Relaxed point defects in CuGaSSe (Cc)

Each is one defect in a periodic cell, named by the atoms that it adds and removes. Nearby atoms may have rearranged, and its site needn't be the most stable one. Unless it was free, the lattice is the bulk crystal's, which may come from another functional.

Zr in place of one Ga atom (Cu12Ga11S12Se12Zr, charge +1), relaxed in r2SCAN:
48
Lattice="3.8446 7.7265 -5.3831 -3.8446 7.7265 5.3831 7.7438 3.8632 5.4226" pbc="T T T"
S 5.639 8.644 -3.887
Cu 2.009 6.653 -2.683
S 3.798 6.757 -1.291
S 7.724 10.648 -1.326
Se 3.849 10.659 -1.322
Cu 0.098 1.111 0.011
Ga 3.809 8.663 0.018
Cu 0.104 8.827 0.002
Cu 7.811 8.82 0.019
Ga 7.672 12.523 0.026
Cu 3.992 4.956 0.057
Cu 3.944 12.662 0.052
Se 1.953 4.736 1.313
S 1.929 8.663 1.35
Se 5.809 8.671 1.365
S 9.639 8.723 1.352
Se 1.932 12.525 1.363
Se 9.667 12.54 1.385
S 5.796 12.552 1.368
Ga 1.973 6.742 2.618
Cu -1.834 6.651 2.682
Cu 5.908 6.65 2.716
Cu 2.047 10.492 2.695
Ga 5.746 10.667 2.712
Cu 5.896 14.369 2.728
Ga 9.604 14.544 2.721
Cu 2.032 2.788 2.751
Ga 1.829 14.453 2.8
S 0.066 6.613 3.927
Se 0.005 10.723 3.994
Se 3.9 6.787 4.051
S 7.728 6.778 4.063
S 3.865 10.639 4.054
Se 7.742 10.666 4.07
Se 3.879 14.517 4.064
S 7.728 14.51 4.065
Zr -0.135 8.577 5.363
Ga 7.681 8.664 5.4
Cu 3.997 8.806 5.392
Ga 3.852 12.51 5.402
Ga 7.682 16.381 5.412
S 5.808 8.688 6.749
S 1.975 12.554 6.748
Se 1.995 8.709 6.773
Se 5.843 12.55 6.769
Ga 1.928 10.723 8.136
Ga 5.72 14.582 8.061
Se 3.929 10.672 9.473

Zr in place of one Ga atom (Cu12Ga11S12Se12Zr, charge -1), relaxed in r2SCAN:
48
Lattice="3.8446 7.7265 -5.3831 -3.8446 7.7265 5.3831 7.7438 3.8632 5.4226" pbc="T T T"
S 5.536 8.587 -3.889
Cu 1.991 6.697 -2.718
S 3.781 6.863 -1.321
Se 3.921 10.728 -1.34
S 7.751 10.647 -1.21
Cu 3.976 5.09 0.007
Ga 3.841 8.74 0.017
Cu 3.958 12.786 0.004
Cu 0.123 8.799 0.068
Cu 7.829 8.797 0.081
Ga 7.651 12.513 0.055
Se 1.968 4.81 1.338
S 5.814 4.944 1.349
S 1.978 8.706 1.374
Se 5.814 8.656 1.41
S 9.686 8.733 1.357
Se 1.974 12.545 1.37
S 5.772 12.521 1.405
Se 9.662 12.588 1.383
Cu 2.19 2.727 2.661
Ga 1.959 6.805 2.68
Cu 2.059 10.536 2.726
Ga 5.747 10.658 2.74
Cu -1.853 6.643 2.828
Cu 5.96 6.653 2.805
Ga 1.851 14.448 2.821
Ga 9.63 14.565 2.757
Cu 5.987 14.207 2.879
S 0.094 6.83 3.973
Se 0.027 10.771 4.012
Se 3.923 6.775 4.074
S 7.804 6.768 4.088
S 3.877 10.627 4.098
Se 7.752 10.662 4.091
Se 3.903 14.504 4.101
S 7.815 14.504 4.17
Cu 7.802 4.835 5.332
Ga 7.708 8.647 5.419
Cu 4.038 8.806 5.44
Ga 3.843 12.506 5.45
Ga 7.733 16.525 5.355
Zr -0.04 8.742 5.671
S 5.864 8.714 6.794
Se 5.845 12.526 6.799
Se 2.17 8.427 6.88
Ga 0.903 10.688 7.302
Ga 5.811 14.584 8.054
Se 3.789 10.647 9.333

Zr in place of one Ga atom (Cu12Ga11S12Se12Zr, charge -3), relaxed in r2SCAN:
48
Lattice="3.8446 7.7265 -5.3831 -3.8446 7.7265 5.3831 7.7438 3.8632 5.4226" pbc="T T T"
S 5.698 8.784 -3.542
Cu 1.992 6.654 -2.677
S 3.765 6.715 -1.257
S 7.763 10.652 -1.292
Se 3.738 10.683 -1.236
Cu 4.038 4.848 0.002
Ga 3.782 8.632 0.004
Cu 0.186 8.858 -0.01
Ga 7.684 12.434 0.028
Cu 7.779 8.842 0.068
Cu 3.846 12.722 0.175
Cu 0.271 1.452 0.286
Se 1.98 4.722 1.274
Se 5.763 8.636 1.386
S 1.948 8.661 1.391
S 9.583 8.714 1.411
S 5.783 12.488 1.364
Se 9.718 12.527 1.366
Se 1.799 12.577 1.351
Cu -1.615 6.714 2.437
Ga 2.082 6.703 2.627
Cu 5.847 14.378 2.629
Cu 5.934 6.544 2.651
Cu 2.011 10.584 2.672
Ga 5.698 10.648 2.727
Ga 9.535 14.508 2.726
Ga 1.822 14.442 2.808
Cu 1.994 3.006 2.982
S 0.206 6.39 3.793
Se -0.043 10.558 4.018
S 7.688 14.427 3.981
Se 3.987 6.726 4.062
S 7.682 6.855 4.082
S 3.829 10.614 4.069
Se 7.706 10.683 4.083
Se 3.882 14.529 4.078
Se -2.897 7.344 4.316
Ga 7.366 16.76 4.913
Zr -0.623 8.291 5.187
Ga 7.648 8.692 5.419
Cu 3.825 8.759 5.432
Ga 3.779 12.536 5.397
Se 1.691 8.508 6.513
Se 5.847 12.642 6.64
S 5.737 8.665 6.715
S 1.98 12.455 6.727
Ga 5.731 14.613 8.092
Ga 2.377 10.295 8.275

Zr in place of one Ga atom (Cu12Ga11S12Se12Zr, charge -2, atomic moments summing to 0.7 μB), relaxed in r2SCAN:
48
Lattice="3.8446 7.7265 -5.3831 -3.8446 7.7265 5.3831 7.7438 3.8632 5.4226" pbc="T T T"
S 5.573 8.662 -3.753
Cu 2.02 6.576 -2.792
S 7.723 10.692 -1.365
S 3.743 6.768 -1.276
Se 3.777 10.717 -1.302
Cu 0.212 1.113 -0.054
Ga 3.781 8.684 -0.019
Cu 0.116 8.844 -0.035
Cu 7.926 8.899 0.016
Ga 7.681 12.544 -0.005
Cu 3.946 12.765 0.038
Cu 4.008 5.003 0.104
Se 1.94 4.76 1.308
S 1.924 8.675 1.336
Se 5.816 8.737 1.28
Se 9.674 12.527 1.342
Se 1.924 12.578 1.322
S 5.8 12.594 1.342
Cu 5.801 6.731 2.621
Ga 1.85 6.755 2.64
Cu 2.076 10.518 2.636
Ga 5.779 10.703 2.685
Cu 5.865 14.454 2.678
Ga 9.569 14.527 2.68
Cu 1.975 2.848 2.803
Ga 1.792 14.462 2.823
Ga -1.998 9.621 3.522
S -0.035 6.647 3.869
Se 3.831 6.812 4.009
S 7.564 6.873 4.003
S 3.898 10.656 3.994
Se 7.778 10.676 4.031
Se 0.177 10.889 3.994
S 7.713 14.526 4.039
Se 3.86 14.535 4.056
Zr -0.297 8.702 5.329
Ga 7.687 8.654 5.35
Cu 3.984 8.849 5.351
Ga 3.863 12.523 5.378
Ga 7.573 16.398 5.457
S 5.801 8.627 6.672
Se 1.999 8.739 6.706
Se 5.835 12.514 6.676
S 2.007 12.574 6.758
S 5.807 16.312 6.77
Cu 5.861 10.453 7.952
Ga 1.965 10.673 8.089
Se 3.944 10.642 9.446

Zr in place of one Ga atom (Cu12Ga11S12Se12Zr, atomic moments summing to 0.7 μB), relaxed in r2SCAN:
48
Lattice="3.8446 7.7265 -5.3831 -3.8446 7.7265 5.3831 7.7438 3.8632 5.4226" pbc="T T T"
S 5.608 8.657 -3.83
Cu 1.995 6.665 -2.705
S 3.77 6.742 -1.284
Se 3.82 10.674 -1.293
S 7.727 10.672 -1.338
Cu 0.133 1.118 0.008
Cu 3.974 4.915 0.026
Ga 3.788 8.653 0.007
Cu 0.1 8.816 0.005
Cu 7.784 8.836 -0.012
Ga 7.666 12.532 0.018
Cu 3.942 12.71 0.056
Se 1.948 4.705 1.293
S 9.619 8.741 1.315
S 1.926 8.649 1.35
Se 5.793 8.676 1.356
Se 1.931 12.537 1.363
S 5.791 12.567 1.372
Se 9.665 12.555 1.372
Cu -1.854 6.649 2.618
Ga 1.935 6.709 2.606
Cu 5.894 6.645 2.706
Cu 2.039 10.488 2.685
Ga 5.729 10.678 2.706
Cu 5.896 14.389 2.742
Ga 9.594 14.552 2.721
Cu 2.003 2.804 2.797
Ga 1.802 14.47 2.799
S 0.035 6.584 3.857
Se 3.878 6.787 4.031
S 7.73 6.77 4.034
S 3.853 10.635 4.049
Se 0.005 10.707 3.961
Se 7.73 10.657 4.062
Se 3.859 14.512 4.06
S 7.728 14.508 4.08
Zr -0.197 8.535 5.349
Ga 7.677 8.639 5.384
Cu 3.947 8.798 5.393
Ga 3.826 12.515 5.395
Ga 7.686 16.4 5.408
S 5.787 8.667 6.71
S 1.952 12.55 6.734
Se 5.818 12.562 6.747
Se 1.967 8.693 6.788
Ga 1.946 10.689 8.102
Ga 5.758 14.607 8.052
Se 3.947 10.685 9.467

Zr in place of one Ga atom (Cu12Ga11S12Se12Zr, charge +1), loosely relaxed in HSE06:
48
Lattice="3.8446 7.7265 -5.3831 -3.8446 7.7265 5.3831 7.7438 3.8632 5.4226" pbc="T T T"
S 5.675 8.626 -3.896
Cu 1.995 6.669 -2.694
S 3.807 6.772 -1.294
Se 3.834 10.653 -1.323
S 7.739 10.666 -1.32
Cu 0.095 1.094 0.012
Ga 3.816 8.663 0.012
Cu 0.097 8.814 0.002
Cu 7.811 8.818 0.021
Ga 7.677 12.524 0.026
Cu 3.989 4.949 0.055
Cu 3.946 12.664 0.055
Se 1.941 4.745 1.313
S 1.952 8.646 1.344
Se 5.796 8.683 1.366
Se 1.92 12.532 1.364
S 5.82 12.531 1.369
Se 9.657 12.56 1.383
Ga 1.972 6.744 2.609
Cu -1.845 6.663 2.671
Cu 5.903 6.653 2.726
Cu 2.047 10.492 2.701
Ga 5.743 10.664 2.713
Cu 5.887 14.37 2.736
Ga 9.602 14.54 2.729
Cu 2.023 2.792 2.761
Ga 1.827 14.444 2.798
S 0.076 6.648 3.932
Se 3.88 6.774 4.045
Se -0.016 10.697 3.993
S 7.745 6.793 4.073
S 3.882 10.661 4.063
Se 7.724 10.655 4.063
Se 3.858 14.511 4.058
S 7.739 14.526 4.071
Zr -0.12 8.581 5.368
Ga 7.684 8.67 5.398
Cu 4.004 8.802 5.391
Ga 3.849 12.522 5.401
Ga 7.688 16.381 5.412
S 1.992 12.534 6.75
S 5.819 16.428 6.737
Se 1.981 8.723 6.77
S 5.832 8.663 6.754
Se 5.827 12.564 6.763
Ga 1.926 10.726 8.141
Ga 5.707 14.575 8.055
Se 3.914 10.655 9.466

Zr in place of one Ga atom (Cu12Ga11S12Se12Zr, atomic moments summing to 0.7 μB), relaxed in HSE06:
48
Lattice="3.8446 7.7265 -5.3831 -3.8446 7.7265 5.3831 7.7438 3.8632 5.4226" pbc="T T T"
S 5.647 8.648 -3.831
Cu 1.993 6.671 -2.701
S 3.796 6.759 -1.281
Se 3.821 10.66 -1.286
S 7.758 10.694 -1.328
Cu 0.124 1.109 0.024
Cu 3.991 4.913 0.034
Ga 3.807 8.65 0.013
Cu 0.101 8.803 0.016
Cu 7.799 8.833 -0.009
Ga 7.679 12.535 0.029
Cu 3.96 12.708 0.053
Se 1.954 4.726 1.3
S 1.957 8.63 1.351
Se 5.797 8.69 1.361
Se 1.937 12.56 1.365
S 5.823 12.551 1.383
Se 9.662 12.568 1.382
Cu -1.855 6.65 2.624
Ga 1.95 6.713 2.613
Cu 5.899 6.654 2.727
Cu 2.052 10.494 2.683
Ga 5.747 10.674 2.71
Ga 9.612 14.547 2.732
Cu 2.01 2.815 2.807
Cu 5.901 14.387 2.767
Ga 1.812 14.476 2.8
S 0.06 6.618 3.863
Se 3.873 6.776 4.044
S 7.764 6.788 4.045
Se 0.008 10.697 3.959
Se 7.726 10.639 4.073
S 3.884 10.659 4.05
Se 3.85 14.495 4.07
S 7.763 14.525 4.093
Zr -0.155 8.546 5.368
Ga 7.694 8.638 5.396
Cu 3.96 8.806 5.396
Ga 3.836 12.512 5.405
Ga 7.706 16.399 5.416
S 5.82 8.644 6.72
S 5.81 16.444 6.706
Se 1.987 8.707 6.817
S 1.984 12.535 6.751
Se 5.813 12.573 6.756
Ga 1.963 10.696 8.123
Ga 5.77 14.599 8.059
Se 3.946 10.675 9.483

Zr in place of one Ga atom (Cu12Ga11S12Se12Zr, charge -1), loosely relaxed in HSE06:
48
Lattice="3.8446 7.7265 -5.3831 -3.8446 7.7265 5.3831 7.7438 3.8632 5.4226" pbc="T T T"
S 5.559 8.565 -3.885
Cu 1.981 6.702 -2.717
S 3.798 6.879 -1.318
Se 3.909 10.724 -1.343
S 7.776 10.659 -1.223
Cu 3.98 5.083 0.007
Ga 3.844 8.748 0.012
Ga 7.661 12.518 0.041
Cu 3.952 12.79 0.008
Cu 0.114 8.788 0.068
Cu 7.84 8.797 0.082
Se 1.968 4.811 1.343
S 5.84 4.925 1.349
S 1.997 8.69 1.368
Se 5.801 8.666 1.403
S 5.798 12.501 1.393
Se 1.951 12.553 1.372
Se 9.653 12.6 1.386
Cu 2.173 2.73 2.674
Ga 1.949 6.804 2.676
Cu 2.05 10.539 2.731
Ga 5.745 10.653 2.73
Cu -1.871 6.657 2.838
Cu 5.952 6.659 2.815
Ga 1.854 14.436 2.824
Ga 9.632 14.562 2.761
Cu 5.983 14.198 2.89
S 0.106 6.868 3.984
Se 0.007 10.759 4.015
Se 3.899 6.772 4.066
S 7.821 6.785 4.098
S 3.896 10.644 4.098
Se 7.729 10.646 4.085
Se 3.888 14.503 4.094
S 7.834 14.525 4.175
Cu 7.792 4.817 5.332
Ga 7.737 16.539 5.344
Ga 7.714 8.649 5.426
Cu 4.043 8.806 5.443
Ga 3.848 12.513 5.435
Zr -0.034 8.749 5.679
S 5.873 16.435 6.745
S 5.887 8.699 6.804
Se 5.824 12.532 6.794
Se 2.162 8.434 6.895
Ga 0.916 10.686 7.298
Ga 5.803 14.574 8.053
Se 3.741 10.636 9.306

Zr in place of one Ga atom (Cu12Ga11S12Se12Zr, charge -3), loosely relaxed in HSE06:
48
Lattice="3.8446 7.7265 -5.3831 -3.8446 7.7265 5.3831 7.7438 3.8632 5.4226" pbc="T T T"
S 5.723 8.778 -3.544
Cu 1.977 6.666 -2.677
S 3.781 6.742 -1.259
S 7.792 10.667 -1.296
Se 3.72 10.681 -1.243
Cu 4.027 4.841 -0.011
Ga 3.791 8.644 0.004
Cu 0.182 8.858 0.001
Ga 7.687 12.439 0.022
Cu 7.79 8.841 0.07
Cu 3.842 12.722 0.191
Cu 0.253 1.436 0.292
Se 1.963 4.737 1.269
Se 1.773 12.593 1.348
S 1.975 8.642 1.398
Se 5.755 8.643 1.389
S 9.61 8.693 1.425
S 5.812 12.474 1.37
Se 9.699 12.537 1.367
Cu -1.625 6.717 2.408
Cu 5.932 6.529 2.648
Ga 2.078 6.702 2.635
Cu 5.838 14.39 2.64
Cu 2.016 10.598 2.678
Ga 5.701 10.641 2.725
Ga 9.534 14.503 2.724
Ga 1.823 14.444 2.797
Cu 1.99 3.018 2.992
S 0.205 6.399 3.794
Se -0.06 10.533 4.008
S 7.704 14.452 3.99
Se 3.978 6.721 4.057
S 7.692 6.859 4.084
S 3.857 10.631 4.081
Se 7.685 10.677 4.089
Se 3.858 14.522 4.076
Se -2.877 7.334 4.317
Ga 7.371 16.77 4.925
Zr -0.626 8.283 5.184
Ga 7.656 8.688 5.41
Cu 3.811 8.75 5.441
Ga 3.778 12.541 5.397
Se 1.651 8.518 6.506
Se 5.831 12.659 6.64
S 5.762 8.633 6.706
S 1.988 12.425 6.716
Ga 5.724 14.599 8.099
Ga 2.393 10.298 8.26

Zr in place of one Ga atom (Cu12Ga11S12Se12Zr, charge -2, atomic moments summing to 0.7 μB), loosely relaxed in HSE06:
48
Lattice="3.8446 7.7265 -5.3831 -3.8446 7.7265 5.3831 7.7438 3.8632 5.4226" pbc="T T T"
S 5.585 8.653 -3.758
Cu 2.019 6.559 -2.799
S 7.74 10.713 -1.354
S 3.76 6.782 -1.276
Se 3.763 10.702 -1.31
Cu 0.185 1.109 -0.046
Ga 3.79 8.686 -0.023
Cu 0.111 8.839 -0.037
Cu 7.935 8.891 0.019
Ga 7.693 12.556 -0.004
Cu 3.947 12.754 0.043
Cu 4.008 4.991 0.102
Se 1.923 4.769 1.296
S 1.946 8.644 1.329
Se 5.809 8.755 1.275
Se 1.902 12.597 1.319
S 5.827 12.568 1.342
Se 9.658 12.533 1.363
Ga 1.85 6.743 2.638
Cu 5.789 6.739 2.626
Cu 2.083 10.52 2.62
Ga 5.777 10.7 2.689
Cu 5.851 14.449 2.692
Ga 9.561 14.524 2.691
Cu 1.974 2.855 2.807
Ga 1.792 14.464 2.818
Ga -2.004 9.623 3.519
S -0.021 6.664 3.872
Se 3.813 6.805 4.01
S 7.579 6.892 4
S 3.91 10.683 3.999
Se 7.767 10.667 4.024
Se 0.163 10.886 3.964
S 7.722 14.554 4.048
Se 3.835 14.521 4.061
Zr -0.287 8.709 5.33
Ga 7.683 8.659 5.35
Cu 3.983 8.851 5.351
Ga 3.856 12.53 5.385
Ga 7.571 16.417 5.451
S 5.818 8.602 6.678
Se 1.996 8.743 6.716
Se 5.825 12.537 6.672
S 2.023 12.552 6.769
S 5.83 16.267 6.775
Cu 5.862 10.462 7.94
Ga 1.964 10.667 8.097
Se 3.938 10.645 9.431
